Relaxed surfaces of Fe3Zn2 (I4/mmm)

Miller indices refer to the conventional cell with roughly a = 2.9 Å, c = 15.1 Å. A slab's termination, or an adsorbate's site, needn't be the most stable one. Unless it was free, the lattice is the bulk crystal's, which may come from another functional.

A (001) slab (6 Fe and 4 Zn atoms), relaxed in r2SCAN:
10
Lattice="2.9152 0 0 0 2.9152 0 0 0 27.3214" pbc="T T F"
Zn 1.458 1.458 7.167
Fe 0 0 8.61
Fe 1.458 1.458 9.995
Fe 0 0 11.325
Zn 1.458 1.458 12.851
Zn 0 0 14.47
Fe 1.458 1.458 15.996
Fe 0 0 17.326
Fe 1.458 1.458 18.711
Zn 0 0 20.154

A (103) slab (30 Fe and 20 Zn atoms), relaxed in r2SCAN with the first 20 atoms held:
50
Lattice="2.9152 0 0 0 17.1947 0 0 0 26.6898" pbc="T T F"
Zn 0 1.005 11.05
Zn 1.458 9.603 11.05
Fe 0 7.536 11.522
Fe 1.458 16.133 11.522
Fe 1.458 5.632 12.09
Fe 0 14.229 12.09
Fe 0 3.728 12.658
Fe 1.458 12.325 12.658
Zn 1.458 1.661 13.13
Zn 0 10.259 13.13
Zn 1.458 8.12 13.56
Zn 0 16.717 13.56
Fe 0 6.053 14.032
Fe 1.458 14.651 14.032
Fe 1.458 4.149 14.6
Fe 0 12.747 14.6
Fe 0 2.245 15.168
Fe 1.458 10.843 15.168
Zn 1.458 0.179 15.64
Zn 0 8.776 15.64
Fe 0 17.085 7.265
Fe 0 6.669 7.838
Fe 1.458 15.164 7.789
Zn 1.458 4.589 8.02
Zn 0 13.066 7.998
Zn 0 2.473 8.36
Zn 1.458 11.003 8.468
Fe 0 8.955 8.923
Fe 1.458 0.483 8.997
Fe 1.458 7.148 9.651
Fe 0 15.747 9.65
Fe 0 5.185 10.115
Fe 1.458 13.802 10.055
Zn 1.458 3.125 10.586
Zn 0 11.754 10.612
Zn 1.458 6.623 16.079
Zn 0 15.254 16.104
Fe 0 4.575 16.637
Fe 1.458 13.193 16.574
Fe 1.458 2.631 17.039
Fe 0 11.231 17.039
Fe 0 0.699 17.693
Fe 1.458 9.423 17.767
Zn 0 7.375 18.221
Zn 1.458 15.904 18.33
Zn 1.458 5.314 18.693
Zn 0 13.789 18.669
Fe 0 3.215 18.9
Fe 1.458 11.709 18.851
Fe 1.458 1.292 19.425

A (110) slab (36 Fe and 24 Zn atoms), relaxed in r2SCAN:
60
Lattice="4.1227 0 0 0 14.8045 0 0 0 24.4467" pbc="T T F"
Zn 0 2.967 6.887
Zn 2.061 4.435 6.887
Zn 2.061 10.37 6.887
Zn 0 11.837 6.887
Fe 0 0 7.044
Fe 2.061 7.402 7.044
Fe 2.061 1.384 7.186
Fe 0 6.019 7.186
Fe 0 8.786 7.186
Fe 2.061 13.421 7.186
Fe 0 1.392 8.974
Fe 2.061 6.01 8.974
Fe 2.061 8.794 8.974
Fe 0 13.413 8.974
Fe 2.061 0 9.133
Fe 0 7.402 9.133
Zn 2.061 2.922 9.2
Zn 0 4.48 9.2
Zn 0 10.324 9.2
Zn 2.061 11.883 9.2
Fe 0 0 11.129
Fe 2.061 7.402 11.129
Fe 2.061 1.324 11.25
Zn 0 2.857 11.17
Zn 2.061 4.546 11.17
Fe 0 6.078 11.25
Fe 0 8.726 11.25
Zn 2.061 10.259 11.17
Zn 0 11.948 11.17
Fe 2.061 13.48 11.25
Fe 0 1.324 13.197
Fe 2.061 6.078 13.197
Fe 2.061 8.726 13.197
Fe 0 13.48 13.197
Fe 2.061 0 13.318
Zn 2.061 2.857 13.276
Zn 0 4.546 13.276
Fe 0 7.402 13.318
Zn 0 10.259 13.276
Zn 2.061 11.948 13.276
Zn 0 2.922 15.247
Zn 2.061 4.48 15.247
Zn 2.061 10.324 15.247
Zn 0 11.883 15.247
Fe 0 0 15.314
Fe 2.061 7.402 15.314
Fe 2.061 1.392 15.473
Fe 0 6.01 15.473
Fe 0 8.794 15.473
Fe 2.061 13.413 15.473
Fe 0 1.384 17.261
Fe 2.061 6.019 17.261
Fe 2.061 8.786 17.261
Fe 0 13.421 17.261
Fe 2.061 0 17.403
Fe 0 7.402 17.403
Zn 2.061 2.967 17.559
Zn 0 4.435 17.559
Zn 0 10.37 17.559
Zn 2.061 11.837 17.559

A (101) slab (24 Fe and 16 Zn atoms), relaxed in r2SCAN:
40
Lattice="2.9152 0 0 0 15.0888 0 0 0 26.1028" pbc="T T F"
Fe 0 6.46 7.157
Fe 0 8.888 7.724
Zn 0 12.475 8.246
Zn 1.458 4.667 8.284
Fe 1.458 7.333 8.827
Zn 1.458 10.521 9.024
Fe 0 15.069 9.021
Zn 0 2.69 9.08
Fe 1.458 13.464 10.045
Fe 0 5.788 10.159
Fe 0 8.672 10.264
Fe 1.458 1.136 10.498
Zn 1.458 3.865 11.046
Zn 0 11.536 10.989
Fe 1.458 7.08 11.625
Fe 0 14.621 11.739
Zn 1.458 9.704 12.119
Zn 0 2.161 12.356
Fe 0 5.386 12.622
Fe 1.458 12.922 12.619
Fe 0 8.044 13.412
Fe 1.458 0.463 13.598
Zn 0 11.137 13.731
Zn 1.458 3.701 13.899
Fe 1.458 6.419 14.43
Fe 0 13.821 14.474
Zn 1.458 9.409 15.047
Zn 0 1.949 15.198
Fe 1.458 12.161 15.558
Fe 0 4.821 15.682
Fe 0 7.56 16.128
Fe 1.458 15.064 16.111
Zn 0 10.533 16.974
Zn 1.458 3.268 17.086
Fe 1.458 5.995 17.168
Fe 0 13.234 17.172
Zn 0 1.304 17.898
Zn 1.458 8.642 17.88
Fe 1.458 11.942 18.575
Fe 1.458 14.444 18.635

A (101) slab (36 Fe and 24 Zn atoms), relaxed in r2SCAN:
60
Lattice="2.9152 0 0 0 15.0888 0 0 0 31.8233" pbc="T T F"
Fe 0 6.659 7.501
Fe 0 9.192 7.723
Zn 1.458 4.592 8.054
Zn 0 12.107 8.228
Zn 0 2.573 8.85
Fe 0 14.895 8.763
Fe 1.458 7.778 9.031
Zn 1.458 10.397 9.515
Fe 0 5.84 9.865
Fe 1.458 13.394 9.869
Fe 1.458 0.98 10.243
Zn 1.458 3.884 10.752
Fe 0 8.701 10.81
Zn 0 11.77 11.209
Fe 1.458 6.903 11.605
Fe 0 14.516 11.596
Zn 0 2.143 12.023
Fe 0 5.18 12.491
Zn 1.458 10.026 12.456
Fe 1.458 13.029 12.902
Fe 1.458 0.462 13.309
Fe 0 8.036 13.307
Zn 1.458 3.482 13.745
Zn 0 11.358 14.178
Fe 1.458 6.208 14.275
Fe 0 14.065 14.627
Zn 0 1.733 15.023
Zn 1.458 9.313 15.013
Fe 0 4.681 15.51
Fe 0 7.35 15.857
Fe 1.458 12.47 15.966
Fe 1.458 0.05 16.311
Zn 1.458 3 16.798
Zn 0 10.511 16.817
Fe 1.458 5.755 17.194
Fe 0 13.607 17.547
Zn 1.458 8.461 17.647
Zn 0 1.249 18.074
Fe 0 4.269 18.513
Fe 1.458 11.781 18.527
Fe 0 6.787 18.92
Fe 1.458 14.637 19.324
Zn 0 9.788 19.372
Zn 1.458 2.584 19.795
Fe 1.458 5.298 20.227
Fe 0 12.919 20.222
Zn 1.458 8.044 20.616
Fe 1.458 11.119 21.016
Zn 0 0.842 21.067
Fe 0 3.742 21.578
Fe 0 6.418 21.953
Fe 1.458 13.978 21.961
Zn 0 9.42 22.31
Fe 0 12.042 22.795
Zn 1.458 2.151 22.974
Fe 1.458 4.916 23.057
Zn 1.458 7.705 23.593
Zn 0 0.137 23.774
Fe 1.458 10.627 24.099
Fe 1.458 13.159 24.325

A (105) slab (36 Fe and 24 Zn atoms), relaxed in r2SCAN with the first 30 atoms held:
60
Lattice="2.9152 0 0 0 20.7757 0 0 0 26.5539" pbc="T T F"
Fe 0 8.282 11.133
Fe 1.458 18.67 11.133
Zn 0 0.014 11.175
Fe 1.458 6.297 11.225
Zn 1.458 10.402 11.175
Fe 0 16.685 11.225
Zn 1.458 2.193 11.275
Fe 0 4.313 11.316
Zn 0 12.581 11.275
Fe 1.458 14.7 11.316
Fe 0 6.237 13.211
Fe 1.458 16.625 13.211
Fe 1.458 4.252 13.302
Zn 1.458 8.356 13.252
Fe 0 14.64 13.302
Zn 0 18.744 13.252
Zn 1.458 0.148 13.352
Fe 0 2.267 13.393
Zn 0 10.536 13.352
Fe 1.458 12.655 13.393
Fe 0 4.192 15.288
Zn 1.458 6.311 15.329
Fe 1.458 14.58 15.288
Zn 0 16.699 15.329
Fe 1.458 2.207 15.379
Zn 0 8.49 15.429
Fe 0 12.595 15.379
Zn 1.458 18.878 15.429
Fe 0 0.222 15.471
Fe 1.458 10.61 15.471
Zn 1.458 6.302 7.203
Zn 0 16.69 7.203
Fe 0 8.382 7.258
Fe 1.458 10.337 7.259
Fe 1.458 18.769 7.258
Fe 0 20.725 7.259
Zn 0 2.11 8.994
Zn 1.458 12.498 8.994
Fe 1.458 0.015 9.083
Zn 1.458 4.248 9.135
Fe 0 10.403 9.083
Zn 0 14.635 9.135
Fe 0 6.311 9.229
Fe 1.458 8.357 9.215
Fe 1.458 16.699 9.229
Fe 0 18.744 9.215
Fe 1.458 0.135 17.358
Fe 0 2.202 17.404
Fe 0 10.523 17.358
Fe 1.458 12.59 17.404
Zn 1.458 4.293 17.472
Zn 0 14.681 17.472
Zn 0 6.458 17.563
Fe 1.458 8.583 17.637
Zn 1.458 16.846 17.563
Fe 0 18.971 17.637
Fe 0 0.207 19.238
Fe 1.458 10.595 19.238
Zn 1.458 2.26 19.445
Zn 0 12.648 19.445

A (105) slab (36 Fe and 24 Zn atoms), relaxed in r2SCAN with the first 30 atoms held:
60
Lattice="2.9152 0 0 0 20.7757 0 0 0 26.6039" pbc="T T F"
Fe 0 8.282 11.133
Fe 1.458 18.67 11.133
Zn 0 0.014 11.175
Fe 1.458 6.297 11.225
Zn 1.458 10.402 11.175
Fe 0 16.685 11.225
Zn 1.458 2.193 11.275
Fe 0 4.313 11.316
Zn 0 12.581 11.275
Fe 1.458 14.7 11.316
Fe 0 6.237 13.211
Fe 1.458 16.625 13.211
Fe 1.458 4.252 13.302
Zn 1.458 8.356 13.252
Fe 0 14.64 13.302
Zn 0 18.744 13.252
Zn 1.458 0.148 13.352
Fe 0 2.267 13.393
Zn 0 10.536 13.352
Fe 1.458 12.655 13.393
Fe 0 4.192 15.288
Zn 1.458 6.311 15.329
Fe 1.458 14.58 15.288
Zn 0 16.699 15.329
Fe 1.458 2.207 15.379
Zn 0 8.49 15.429
Fe 0 12.595 15.379
Zn 1.458 18.878 15.429
Fe 0 0.222 15.471
Fe 1.458 10.61 15.471
Zn 1.458 6.275 7.136
Zn 0 16.67 7.224
Fe 1.458 18.755 7.262
Fe 0 20.711 7.263
Fe 0 8.323 7.361
Zn 0 2.107 8.996
Fe 0 10.325 8.967
Zn 1.458 12.438 9.039
Fe 1.458 0.003 9.085
Zn 1.458 4.263 9.141
Zn 0 14.581 9.122
Fe 0 6.344 9.181
Fe 1.458 8.388 9.244
Fe 1.458 16.654 9.246
Fe 0 18.725 9.216
Fe 1.458 0.167 17.388
Fe 0 2.238 17.358
Fe 0 10.504 17.36
Fe 1.458 12.548 17.423
Zn 1.458 4.311 17.482
Zn 0 14.629 17.463
Fe 0 18.889 17.519
Zn 0 6.454 17.565
Fe 1.458 8.567 17.637
Zn 1.458 16.785 17.607
Fe 1.458 10.568 19.243
Fe 0 0.137 19.342
Fe 1.458 18.956 19.341
Zn 1.458 2.222 19.38
Zn 0 12.617 19.469

A (102) slab (24 Fe and 16 Zn atoms), relaxed in r2SCAN with the first 16 atoms held:
40
Lattice="2.9152 0 0 0 15.9112 0 0 0 25.1871" pbc="T T F"
Zn 1.458 4.733 10.575
Fe 0 9.212 10.772
Fe 1.458 14.121 11.139
Zn 0 2.689 11.336
Fe 1.458 7.422 11.633
Zn 0 12.154 11.931
Fe 1.458 0.722 12.128
Fe 0 5.631 12.495
Zn 1.458 10.11 12.692
Fe 0 14.843 12.99
Zn 1.458 3.665 13.287
Fe 0 8.144 13.484
Fe 1.458 13.053 13.851
Zn 0 1.62 14.048
Fe 1.458 6.353 14.346
Zn 0 11.086 14.643
Fe 0 7.751 7.291
Fe 0 1.025 7.767
Zn 1.458 5.732 7.793
Fe 0 10.197 7.997
Zn 0 3.722 8.499
Fe 1.458 15.134 8.548
Fe 1.458 8.564 8.982
Zn 0 13.119 9.113
Fe 1.458 1.843 9.406
Fe 0 6.681 9.751
Zn 1.458 11.178 9.931
Fe 0 0.025 10.334
Fe 1.458 15.581 14.855
Fe 0 4.512 15.248
Zn 1.458 9.062 15.385
Fe 0 13.702 15.642
Zn 1.458 2.62 16.149
Fe 0 7.092 16.196
Fe 1.458 12.026 16.664
Zn 0 0.577 16.82
Fe 1.458 5.35 16.929
Fe 1.458 14.466 17.352
Zn 0 10.064 17.477
Zn 1.458 7.992 17.999

A (107) slab (42 Fe and 28 Zn atoms), relaxed in r2SCAN:
70
Lattice="2.9152 0 0 0 25.2109 0 0 0 27.3771" pbc="T T F"
Zn 0 23.282 6.981
Fe 1.458 0.072 7.587
Fe 0 2.07 7.585
Fe 1.458 4.023 8.142
Zn 0 6.152 8.222
Zn 1.458 8.28 8.622
Zn 0 21.129 8.819
Fe 1.458 23.199 9.021
Fe 0 10.321 9.266
Fe 1.458 12.338 9.254
Fe 1.458 2.065 9.528
Fe 0 25.162 9.518
Fe 0 14.315 9.792
Zn 1.458 16.461 9.858
Zn 0 18.648 10.184
Zn 0 4.13 10.281
Zn 1.458 6.275 10.554
Fe 0 8.355 10.821
Fe 1.458 20.673 10.818
Fe 0 22.777 11.015
Fe 1.458 10.269 11.231
Fe 0 12.37 11.189
Fe 1.458 24.731 11.449
Zn 0 1.663 11.623
Zn 1.458 14.426 11.952
Zn 0 16.579 12.149
Zn 1.458 3.79 12.4
Fe 1.458 18.653 12.4
Fe 0 5.91 12.629
Fe 0 20.55 12.804
Fe 1.458 7.872 12.898
Fe 1.458 22.576 12.923
Fe 0 9.841 13.162
Zn 1.458 11.981 13.277
Zn 0 24.566 13.574
Zn 1.458 1.452 13.804
Zn 0 14.037 14.102
Fe 1.458 16.176 14.217
Fe 0 3.443 14.454
Fe 0 18.146 14.481
Fe 1.458 5.468 14.574
Fe 1.458 20.108 14.749
Fe 0 7.365 14.979
Zn 0 22.228 14.977
Zn 1.458 9.439 15.23
Zn 0 11.592 15.427
Zn 1.458 24.355 15.754
Fe 0 1.287 15.928
Fe 0 15.749 16.148
Fe 1.458 13.648 16.191
Fe 1.458 3.241 16.362
Fe 0 5.345 16.56
Fe 1.458 17.663 16.558
Zn 0 19.743 16.824
Zn 1.458 21.888 17.096
Zn 1.458 7.369 17.194
Zn 0 9.556 17.521
Fe 1.458 11.702 17.587
Fe 0 23.953 17.85
Fe 1.458 0.856 17.859
Fe 0 13.679 18.125
Fe 1.458 15.697 18.113
Fe 0 2.819 18.356
Zn 1.458 4.889 18.559
Zn 0 17.738 18.757
Zn 1.458 19.866 19.157
Fe 0 21.995 19.236
Fe 0 0.735 19.791
Fe 1.458 23.948 19.792
Zn 1.458 2.736 20.396

A (104) slab (30 Fe and 20 Zn atoms, net moment 0.1 μB), relaxed in r2SCAN with the first 20 atoms held:
50
Lattice="2.9152 0 0 0 18.8453 0 0 0 25.281" pbc="T T F"
Fe 0 11.63 10.505
Fe 1.458 9.667 10.815
Zn 0 7.556 11.007
Zn 1.458 5.379 11.148
Fe 0 3.268 11.341
Fe 1.458 1.306 11.65
Fe 0 18.188 11.96
Zn 1.458 16.077 12.152
Zn 0 13.9 12.293
Fe 1.458 11.789 12.486
Fe 0 9.826 12.795
Fe 1.458 7.864 13.105
Zn 0 5.753 13.297
Zn 1.458 3.576 13.438
Fe 0 1.464 13.631
Fe 1.458 18.347 13.94
Fe 0 16.384 14.25
Zn 1.458 14.273 14.443
Zn 0 12.096 14.583
Fe 1.458 9.985 14.776
Fe 1.458 4.694 7.253
Zn 1.458 0.566 7.445
Fe 0 2.709 7.512
Zn 0 17.251 7.611
Fe 1.458 15.173 8.107
Fe 0 13.178 8.161
Fe 1.458 11.264 8.6
Zn 1.458 7.102 8.691
Zn 0 9.195 8.687
Fe 0 5.081 9.046
Fe 1.458 3.108 9.438
Fe 0 1.147 9.548
Zn 1.458 17.942 9.853
Fe 1.458 13.671 10.071
Zn 0 15.824 10.094
Fe 0 7.985 15.012
Zn 0 3.804 15.5
Fe 1.458 5.958 15.513
Zn 1.458 1.691 15.743
Fe 0 18.489 16.032
Fe 1.458 16.508 16.162
Fe 0 14.652 16.629
Zn 1.458 12.583 16.816
Fe 1.458 8.418 16.897
Zn 0 10.498 16.922
Fe 0 6.496 17.396
Fe 1.458 4.491 17.478
Zn 0 2.411 17.997
Fe 0 16.959 18.001
Zn 1.458 0.236 18.146

A (116) slab (42 Fe and 28 Zn atoms), relaxed in r2SCAN:
70
Lattice="4.1227 0 0 0 19.291 0 0 0 25.3631" pbc="T T F"
Fe 0 7.31 7.271
Fe 0 16.955 7.271
Zn 0 4.829 7.819
Zn 0 14.474 7.819
Fe 2.061 8.575 7.954
Fe 2.061 18.22 7.954
Zn 0 2.244 8.319
Zn 0 11.889 8.319
Fe 2.061 6.224 8.463
Fe 2.061 15.87 8.463
Zn 2.061 3.716 9.027
Fe 0 9.368 8.956
Zn 2.061 13.362 9.027
Fe 0 19.013 8.956
Zn 2.061 1.136 9.483
Zn 2.061 10.781 9.483
Fe 0 7.058 9.593
Fe 0 16.703 9.593
Fe 0 4.58 10.332
Fe 2.061 8.234 10.293
Fe 0 14.225 10.332
Fe 2.061 17.88 10.293
Zn 0 2.031 10.881
Zn 0 11.676 10.881
Fe 2.061 5.739 11.069
Fe 2.061 15.385 11.069
Zn 0 9.183 11.445
Zn 0 18.828 11.445
Fe 2.061 3.352 11.697
Fe 2.061 12.998 11.697
Fe 0 6.678 11.977
Fe 0 16.323 11.977
Zn 2.061 0.856 12.43
Zn 2.061 10.501 12.43
Fe 0 4.359 12.682
Fe 0 14.005 12.682
Zn 2.061 7.862 12.933
Zn 2.061 17.508 12.933
Fe 0 2.04 13.386
Fe 0 11.686 13.386
Fe 2.061 5.366 13.666
Fe 2.061 15.012 13.666
Zn 0 9.181 13.918
Zn 0 18.827 13.918
Fe 2.061 2.979 14.294
Fe 2.061 12.625 14.294
Zn 0 6.687 14.482
Zn 0 16.333 14.482
Fe 0 4.139 15.031
Fe 0 13.784 15.031
Fe 2.061 0.484 15.07
Fe 2.061 10.129 15.07
Fe 0 1.661 15.77
Fe 0 11.306 15.77
Zn 2.061 7.583 15.88
Zn 2.061 17.228 15.88
Zn 2.061 5.002 16.336
Zn 2.061 14.647 16.336
Fe 0 8.996 16.407
Fe 0 18.641 16.407
Fe 2.061 2.494 16.9
Fe 2.061 12.139 16.9
Zn 0 6.475 17.044
Zn 0 16.12 17.044
Fe 2.061 0.144 17.409
Fe 2.061 9.789 17.409
Zn 0 3.889 17.544
Zn 0 13.535 17.544
Fe 0 1.408 18.092
Fe 0 11.054 18.092

A (106) slab (36 Fe and 24 Zn atoms), relaxed in r2SCAN:
60
Lattice="2.9152 0 0 0 22.9153 0 0 0 25.1429" pbc="T T F"
Zn 1.458 1.631 7.152
Fe 0 3.706 7.299
Fe 1.458 5.664 7.302
Zn 1.458 9.751 7.568
Fe 0 7.636 7.725
Zn 0 11.896 7.828
Fe 0 15.982 8.182
Fe 1.458 13.973 8.328
Zn 0 20.124 8.522
Fe 1.458 17.988 8.598
Zn 1.458 22.302 8.747
Fe 0 1.464 9.184
Fe 1.458 3.603 9.238
Fe 0 5.742 9.253
Zn 1.458 7.857 9.836
Zn 0 10.017 9.885
Fe 1.458 12.116 10.016
Fe 1.458 16.144 10.114
Fe 0 14.055 10.292
Zn 0 18.244 10.747
Zn 1.458 20.399 10.805
Fe 0 22.48 10.939
Fe 0 3.505 11.13
Fe 1.458 1.497 11.178
Zn 1.458 5.573 11.422
Zn 0 7.695 11.961
Fe 1.458 9.826 11.988
Fe 0 11.791 12.115
Fe 1.458 13.773 12.248
Zn 0 15.909 12.223
Zn 1.458 18.015 12.921
Fe 0 20.151 12.896
Fe 1.458 22.133 13.029
Fe 0 1.183 13.156
Zn 1.458 3.314 13.183
Zn 0 5.436 13.722
Fe 1.458 7.504 14.013
Fe 0 9.512 13.966
Fe 1.458 11.444 14.205
Zn 0 13.525 14.339
Zn 1.458 15.68 14.397
Fe 1.458 19.869 14.852
Fe 0 17.78 15.03
Fe 0 21.808 15.128
Zn 1.458 0.991 15.258
Zn 0 3.152 15.307
Fe 1.458 5.267 15.891
Fe 0 7.406 15.906
Fe 1.458 9.544 15.96
Zn 0 11.622 16.396
Fe 0 15.936 16.546
Zn 1.458 13.8 16.622
Fe 0 19.951 16.816
Fe 1.458 17.942 16.963
Zn 1.458 22.029 17.316
Fe 1.458 3.373 17.419
Zn 0 1.258 17.576
Fe 0 5.345 17.842
Fe 1.458 7.303 17.844
Zn 0 9.378 17.992
